Relaxed structures: P4/nmm LiOH(001) on F-43m GaP(100)

5 cells of LiOH(001) on 4 of GaP(100), with [2-10] along [01-1]; the film is strained by −1.9% and −1.9% in the plane and +1.8% along its normal. The learned potential PET-MAD placed the film on the substrate, for up to three pairs of terminations. DFT then relaxed up to 6 Å on each side of the interface, with the rest of the substrate held and the rest of the film rigid, and the same atoms of each slab alone.

The interface (28 Ga, 50 H, 50 Li, 50 O and 28 P atoms), relaxed in r2SCAN+rVV10:
206
Lattice="0 7.6854 0 -7.6854 0 0 0 0 51.84" pbc="T T F"
Ga -5.764 1.923 6.57
Ga -1.921 5.766 6.57
P -1.918 0.254 6.7
P -1.916 3.591 6.701
P -5.761 4.096 6.7
P -5.759 7.434 6.701
Ga -7.683 3.841 8.148
Ga -3.838 3.842 8.147
Ga -7.681 7.685 8.147
Ga -3.84 7.684 8.148
P -7.679 1.92 9.532
P -3.845 1.92 9.531
P -3.836 5.762 9.532
P -0.002 5.763 9.531
Ga -5.759 1.921 10.887
Ga -1.92 1.922 10.879
Ga -5.763 5.765 10.879
Ga -1.917 5.763 10.887
P -5.764 0 12.24
P -1.921 0 12.24
P -5.764 3.843 12.24
P -1.921 3.843 12.24
Ga -3.843 0 13.599
Ga 0 0 13.599
Ga -3.843 3.843 13.599
Ga 0 3.843 13.599
P -3.843 1.921 14.957
P 0 1.921 14.957
P -3.843 5.764 14.957
P 0 5.764 14.957
Ga -5.764 1.921 16.316
Ga -1.921 1.921 16.316
Ga -5.764 5.764 16.316
Ga -1.921 5.764 16.316
P -5.764 0 17.675
P -1.921 0 17.675
P -5.764 3.843 17.675
P -1.921 3.843 17.675
Ga -3.841 0.001 19.021
Ga -0.002 0.006 19.04
Ga -7.682 3.842 19.044
Ga -3.845 3.843 19.039
P -3.842 1.909 20.383
P 0 1.922 20.41
P -7.679 5.77 20.403
P -3.841 5.777 20.382
Ga -5.74 1.877 21.77
Ga -1.946 1.852 21.77
Ga -1.934 5.793 21.761
Ga -5.742 5.856 21.77
P -5.495 3.87 23.134
P -2.184 3.828 23.18
P -1.686 7.663 23.201
P -5.97 0.03 23.259
Ga -7.679 3.843 23.369
Ga -3.818 7.582 23.939
H -0.695 1.085 25.144
H -6.824 6.082 25.116
H -5.194 2.893 25.179
H -2.409 4.395 25.483
H -3.195 6.366 25.922
O -3.719 7.193 25.87
O -6.872 5.82 26.043
O -0.677 1.283 26.091
O -5.224 2.7 26.128
O -2.355 4.507 26.446
Li -6.097 4.268 26.789
Li -2.163 0.41 26.877
Li -4.497 1.161 26.876
Li -6.802 1.982 26.869
Li -1.478 2.789 26.936
Li -5.29 6.51 26.887
Li -7.559 7.406 26.867
Li -0.674 5.154 26.983
Li -3.838 3.513 27.097
O -5.997 0.408 27.751
O -2.994 1.888 27.803
O -7.612 3.533 27.82
O -4.682 5.04 27.963
Li -2.855 5.509 28.035
O -1.369 6.694 27.954
H -5.993 0.411 28.71
H -7.305 3.554 28.731
H -2.942 1.771 28.754
H -5.103 5.084 28.828
H -1.2 7.074 28.822
H -0.549 1.362 29.245
H -5.126 2.744 29.236
H -6.939 5.894 29.25
H -3.781 7.438 29.24
H -1.828 4.004 29.323
O -0.612 1.2 30.192
O -5.224 2.737 30.192
O -2.15 4.274 30.192
O -6.761 5.811 30.192
O -3.687 7.348 30.192
Li -2.15 0.43 31.062
Li -4.456 1.2 31.061
Li -6.761 1.968 31.062
Li -1.382 2.737 31.061
Li -3.687 3.505 31.062
Li -5.993 4.274 31.061
Li -0.613 5.042 31.062
Li -2.919 5.811 31.061
Li -5.224 6.579 31.062
Li -7.53 7.348 31.061
O -5.993 0.431 31.932
O -2.919 1.968 31.932
O -7.53 3.505 31.932
O -4.456 5.042 31.932
O -1.382 6.579 31.932
H -5.992 0.433 32.896
H -2.918 1.97 32.896
H -7.529 3.507 32.896
H -4.455 5.044 32.896
H -1.381 6.581 32.896
H -0.612 1.201 33.387
H -5.223 2.738 33.387
H -2.149 4.275 33.387
H -6.76 5.812 33.387
H -3.686 7.35 33.387
O -0.612 1.2 34.35
O -5.224 2.737 34.35
O -2.15 4.274 34.35
O -6.761 5.811 34.35
O -3.687 7.348 34.35
Li -2.15 0.43 35.221
Li -4.456 1.2 35.22
Li -6.761 1.968 35.221
Li -1.382 2.737 35.22
Li -3.687 3.505 35.221
Li -5.993 4.274 35.22
Li -0.613 5.042 35.221
Li -2.919 5.811 35.22
Li -5.224 6.579 35.221
Li -7.53 7.348 35.22
O -5.993 0.431 36.09
O -2.919 1.968 36.09
O -7.53 3.505 36.09
O -4.456 5.042 36.09
O -1.382 6.579 36.09
H -5.992 0.433 37.054
H -2.918 1.97 37.054
H -7.529 3.507 37.054
H -4.455 5.044 37.054
H -1.381 6.581 37.054
H -0.612 1.201 37.545
H -5.223 2.738 37.545
H -2.149 4.275 37.545
H -6.76 5.812 37.545
H -3.686 7.35 37.545
O -0.612 1.2 38.509
O -5.224 2.737 38.509
O -2.15 4.274 38.509
O -6.761 5.811 38.509
O -3.687 7.348 38.509
Li -2.15 0.43 39.379
Li -4.456 1.2 39.378
Li -6.761 1.968 39.379
Li -1.382 2.737 39.378
Li -3.687 3.505 39.379
Li -5.993 4.274 39.378
Li -0.613 5.042 39.379
Li -2.919 5.811 39.378
Li -5.224 6.579 39.379
Li -7.53 7.348 39.378
O -5.993 0.431 40.249
O -2.919 1.968 40.249
O -7.53 3.505 40.249
O -4.456 5.042 40.249
O -1.382 6.579 40.249
H -5.998 0.43 41.208
H -2.923 1.967 41.208
H -7.535 3.504 41.208
H -4.46 5.042 41.208
H -1.386 6.579 41.208
H -0.635 1.189 41.704
H -5.247 2.726 41.704
H -2.172 4.263 41.704
H -6.784 5.8 41.704
H -3.71 7.338 41.704
O -0.625 1.193 42.664
O -5.236 2.731 42.664
O -2.162 4.268 42.664
O -6.773 5.805 42.664
O -3.699 7.342 42.664
Li -2.165 0.424 43.535
Li -4.47 1.194 43.535
Li -6.776 1.962 43.535
Li -1.395 2.731 43.535
Li -3.702 3.498 43.535
Li -6.007 4.268 43.535
Li -0.628 5.036 43.535
Li -2.933 5.805 43.535
Li -5.239 6.573 43.535
Li -7.544 7.342 43.535
O -6.007 0.425 44.401
O -2.932 1.962 44.401
O -7.544 3.499 44.401
O -4.469 5.036 44.401
O -1.395 6.573 44.401
H -6.005 0.42 45.357
H -2.931 1.957 45.357
H -7.542 3.494 45.357
H -4.468 5.031 45.357
H -1.394 6.568 45.357

The strained slab of P4/nmm LiOH(001) alone (50 H, 50 Li and 50 O atoms), relaxed in r2SCAN+rVV10:
150
Lattice="0 7.6854 0 -7.6854 0 0 0 0 33.6" pbc="T T F"
H -0.618 1.204 6.663
H -5.229 2.741 6.663
H -2.155 4.278 6.663
H -6.766 5.815 6.663
H -3.692 7.352 6.663
O -0.618 1.207 7.618
O -5.229 2.744 7.618
O -2.155 4.282 7.618
O -6.766 5.819 7.618
O -3.692 7.356 7.618
Li -2.155 0.439 8.486
Li -4.461 1.208 8.485
Li -6.767 1.976 8.486
Li -1.387 2.745 8.485
Li -3.692 3.513 8.486
Li -5.998 4.282 8.485
Li -0.618 5.05 8.486
Li -2.924 5.819 8.485
Li -5.229 6.587 8.486
Li -7.535 7.356 8.485
O -5.996 0.439 9.356
O -2.922 1.976 9.356
O -7.533 3.513 9.356
O -4.459 5.051 9.356
O -1.385 6.588 9.356
H -6.005 0.436 10.315
H -2.931 1.973 10.315
H -7.543 3.51 10.315
H -4.468 5.047 10.315
H -1.394 6.584 10.315
H -0.622 1.21 10.813
H -5.233 2.747 10.813
H -2.159 4.284 10.813
H -6.77 5.821 10.813
H -3.696 7.358 10.813
O -0.618 1.21 11.772
O -5.229 2.747 11.772
O -2.155 4.284 11.772
O -6.766 5.821 11.772
O -3.692 7.358 11.772
Li -2.155 0.44 12.643
Li -4.461 1.21 12.642
Li -6.767 1.977 12.643
Li -1.387 2.747 12.642
Li -3.692 3.515 12.643
Li -5.999 4.284 12.642
Li -0.618 5.052 12.643
Li -2.924 5.821 12.642
Li -5.229 6.589 12.643
Li -7.536 7.358 12.642
O -5.998 0.441 13.512
O -2.924 1.978 13.512
O -7.536 3.515 13.512
O -4.461 5.052 13.512
O -1.387 6.589 13.512
H -5.997 0.443 14.476
H -2.923 1.98 14.476
H -7.535 3.517 14.476
H -4.46 5.054 14.476
H -1.386 6.591 14.476
H -0.617 1.211 14.967
H -5.228 2.748 14.967
H -2.154 4.285 14.967
H -6.765 5.822 14.967
H -3.691 7.359 14.967
O -0.618 1.21 15.931
O -5.229 2.747 15.931
O -2.155 4.284 15.931
O -6.766 5.821 15.931
O -3.692 7.358 15.931
Li -2.155 0.44 16.801
Li -4.461 1.21 16.8
Li -6.767 1.977 16.801
Li -1.387 2.747 16.8
Li -3.692 3.515 16.801
Li -5.999 4.284 16.8
Li -0.618 5.052 16.801
Li -2.924 5.821 16.8
Li -5.229 6.589 16.801
Li -7.536 7.358 16.8
O -5.998 0.441 17.671
O -2.924 1.978 17.671
O -7.536 3.515 17.671
O -4.461 5.052 17.671
O -1.387 6.589 17.671
H -5.997 0.443 18.634
H -2.923 1.98 18.634
H -7.535 3.517 18.634
H -4.46 5.054 18.634
H -1.386 6.591 18.634
H -0.617 1.211 19.125
H -5.228 2.748 19.125
H -2.154 4.285 19.125
H -6.765 5.822 19.125
H -3.691 7.359 19.125
O -0.618 1.21 20.089
O -5.229 2.747 20.089
O -2.155 4.284 20.089
O -6.766 5.821 20.089
O -3.692 7.358 20.089
Li -2.155 0.44 20.959
Li -4.461 1.21 20.959
Li -6.767 1.977 20.959
Li -1.387 2.747 20.959
Li -3.692 3.515 20.959
Li -5.999 4.284 20.959
Li -0.618 5.052 20.959
Li -2.924 5.821 20.959
Li -5.229 6.589 20.959
Li -7.536 7.358 20.959
O -5.998 0.441 21.829
O -2.924 1.978 21.829
O -7.536 3.515 21.829
O -4.461 5.052 21.829
O -1.387 6.589 21.829
H -6.003 0.44 22.789
H -2.929 1.977 22.789
H -7.54 3.514 22.789
H -4.466 5.051 22.789
H -1.391 6.588 22.789
H -0.64 1.199 23.285
H -5.252 2.736 23.285
H -2.178 4.273 23.285
H -6.789 5.81 23.285
H -3.715 7.347 23.285
O -0.63 1.203 24.244
O -5.241 2.74 24.244
O -2.167 4.277 24.244
O -6.778 5.815 24.244
O -3.704 7.352 24.244
Li -2.17 0.434 25.116
Li -4.475 1.204 25.115
Li -6.781 1.971 25.116
Li -1.401 2.741 25.115
Li -3.707 3.508 25.116
Li -6.012 4.278 25.115
Li -0.633 5.045 25.116
Li -2.938 5.815 25.115
Li -5.244 6.583 25.116
Li -7.549 7.352 25.115
O -6.012 0.434 25.982
O -2.937 1.972 25.982
O -7.549 3.509 25.982
O -4.474 5.046 25.982
O -1.4 6.583 25.982
H -6.01 0.43 26.937
H -2.936 1.967 26.937
H -7.547 3.504 26.937
H -4.473 5.041 26.937
H -1.399 6.578 26.937

The interface (28 Ga, 50 H, 50 Li, 50 O and 28 P atoms), relaxed in r2SCAN+rVV10:
206
Lattice="0 7.6854 0 -7.6854 0 0 0 0 56" pbc="T T F"
P -1.919 3.831 7.095
P -5.761 7.674 7.095
Ga -4.31 -0.001 8.792
Ga -3.376 3.841 8.788
Ga -0.467 3.842 8.792
Ga -7.219 7.684 8.788
P -7.683 1.92 10.069
P -3.843 1.922 10.07
P -3.841 5.763 10.069
P 0 5.765 10.07
Ga -5.763 1.947 11.45
Ga -1.92 1.894 11.448
Ga -5.763 5.737 11.448
Ga -1.92 5.79 11.45
P -5.765 3.842 12.819
P -1.922 3.842 12.792
P -5.765 7.684 12.792
P -1.922 7.685 12.819
Ga -3.843 0 14.158
Ga 0 0 14.158
Ga -3.843 3.843 14.158
Ga 0 3.843 14.158
P -3.843 1.921 15.517
P 0 1.921 15.517
P -3.843 5.764 15.517
P 0 5.764 15.517
Ga -5.764 1.921 16.875
Ga -1.921 1.921 16.875
Ga -5.764 5.764 16.875
Ga -1.921 5.764 16.875
P -5.764 0 18.234
P -1.921 0 18.234
P -5.764 3.843 18.234
P -1.921 3.843 18.234
Ga -3.843 0 19.593
Ga 0 0 19.593
Ga -3.843 3.843 19.593
Ga 0 3.843 19.593
P -3.845 1.922 20.954
P -0.029 1.923 20.966
P -7.68 5.764 20.952
P -3.82 5.764 20.968
Ga -5.765 1.926 22.297
Ga -5.766 5.763 22.308
Ga -1.884 5.763 22.349
Ga -1.959 1.925 22.358
P -5.764 0.008 23.66
P -5.761 3.839 23.671
P -1.915 3.849 23.763
P -1.916 7.681 23.755
Ga -7.638 0.479 25.002
Ga -7.637 3.36 25.011
Ga -3.88 4.325 25.002
Ga -3.884 7.218 24.989
P -4.34 5.78 26.627
P -7.286 1.913 26.669
H -4.372 0.978 28.594
H -1.306 2.512 28.627
H -5.879 4.082 28.581
H -2.753 5.604 28.647
H -7.466 7.168 28.609
O -5.886 4.072 29.539
O -4.35 0.987 29.551
O -1.288 2.54 29.585
O -2.798 5.603 29.605
O -7.437 7.151 29.566
Li -5.892 0.229 30.423
Li -2.823 1.762 30.436
Li -5.121 2.531 30.405
Li -7.421 3.305 30.419
Li -4.352 4.836 30.433
Li -6.656 5.609 30.41
Li -3.582 7.143 30.44
Li -0.516 1.004 30.45
Li -2.043 4.067 30.472
Li -1.273 6.379 30.472
O -2.052 0.235 31.327
O -6.65 1.77 31.298
O -3.6 3.293 31.312
O -0.487 4.837 31.319
O -5.129 6.376 31.3
H -2.069 0.244 32.288
H -6.637 1.783 32.258
H -3.626 3.276 32.272
H -0.459 4.833 32.279
H -5.15 6.372 32.26
H -4.382 0.999 32.837
H -1.307 2.548 32.837
H -5.913 4.085 32.837
H -2.843 5.616 32.837
H -7.462 7.165 32.837
O -4.379 1.01 33.797
O -1.304 2.547 33.797
O -5.916 4.084 33.797
O -2.841 5.621 33.797
O -7.453 7.158 33.797
Li -5.916 0.24 34.668
Li -0.537 1.01 34.667
Li -2.842 1.777 34.668
Li -5.148 2.547 34.667
Li -7.453 3.314 34.668
Li -2.074 4.084 34.667
Li -4.379 4.852 34.668
Li -6.685 5.621 34.667
Li -1.305 6.389 34.668
Li -3.611 7.158 34.667
O -2.074 0.241 35.537
O -6.685 1.778 35.537
O -3.611 3.315 35.537
O -0.537 4.852 35.537
O -5.148 6.389 35.537
H -2.073 0.243 36.501
H -6.684 1.78 36.501
H -3.61 3.317 36.501
H -0.536 4.854 36.501
H -5.147 6.391 36.501
H -4.378 1.011 36.992
H -1.304 2.548 36.992
H -5.915 4.085 36.992
H -2.841 5.622 36.992
H -7.452 7.159 36.992
O -4.379 1.01 37.956
O -1.304 2.547 37.956
O -5.916 4.084 37.956
O -2.841 5.621 37.956
O -7.453 7.158 37.956
Li -5.916 0.24 38.826
Li -0.537 1.01 38.825
Li -2.842 1.777 38.826
Li -5.148 2.547 38.825
Li -7.453 3.314 38.826
Li -2.074 4.084 38.825
Li -4.379 4.852 38.826
Li -6.685 5.621 38.825
Li -1.305 6.389 38.826
Li -3.611 7.158 38.825
O -2.074 0.241 39.696
O -6.685 1.778 39.696
O -3.611 3.315 39.696
O -0.537 4.852 39.696
O -5.148 6.389 39.696
H -2.073 0.243 40.66
H -6.684 1.78 40.66
H -3.61 3.317 40.66
H -0.536 4.854 40.66
H -5.147 6.391 40.66
H -4.378 1.011 41.151
H -1.304 2.548 41.151
H -5.915 4.085 41.151
H -2.841 5.622 41.151
H -7.452 7.159 41.151
O -4.379 1.01 42.114
O -1.304 2.547 42.114
O -5.916 4.084 42.114
O -2.841 5.621 42.114
O -7.453 7.158 42.114
Li -5.916 0.24 42.985
Li -0.537 1.01 42.984
Li -2.842 1.777 42.985
Li -5.148 2.547 42.984
Li -7.453 3.314 42.985
Li -2.074 4.084 42.984
Li -4.379 4.852 42.985
Li -6.685 5.621 42.984
Li -1.305 6.389 42.985
Li -3.611 7.158 42.984
O -2.074 0.241 43.854
O -6.685 1.778 43.854
O -3.611 3.315 43.854
O -0.537 4.852 43.854
O -5.148 6.389 43.854
H -2.078 0.24 44.814
H -6.689 1.777 44.814
H -3.615 3.314 44.814
H -0.541 4.851 44.814
H -5.152 6.388 44.814
H -4.401 0.999 45.31
H -1.327 2.536 45.31
H -5.939 4.073 45.31
H -2.864 5.61 45.31
H -7.476 7.147 45.31
O -4.391 1.003 46.27
O -1.317 2.54 46.27
O -5.928 4.077 46.27
O -2.854 5.614 46.27
O -7.465 7.152 46.27
Li -5.931 0.234 47.141
Li -0.55 1.004 47.14
Li -2.857 1.771 47.141
Li -5.162 2.541 47.14
Li -7.468 3.308 47.141
Li -2.087 4.078 47.14
Li -4.394 4.845 47.141
Li -6.699 5.615 47.14
Li -1.32 6.383 47.141
Li -3.625 7.152 47.14
O -2.087 0.234 48.007
O -6.698 1.772 48.007
O -3.624 3.308 48.007
O -0.55 4.846 48.007
O -5.161 6.383 48.007
H -2.086 0.23 48.963
H -6.697 1.767 48.963
H -3.623 3.304 48.963
H -0.549 4.841 48.963
H -5.16 6.378 48.963
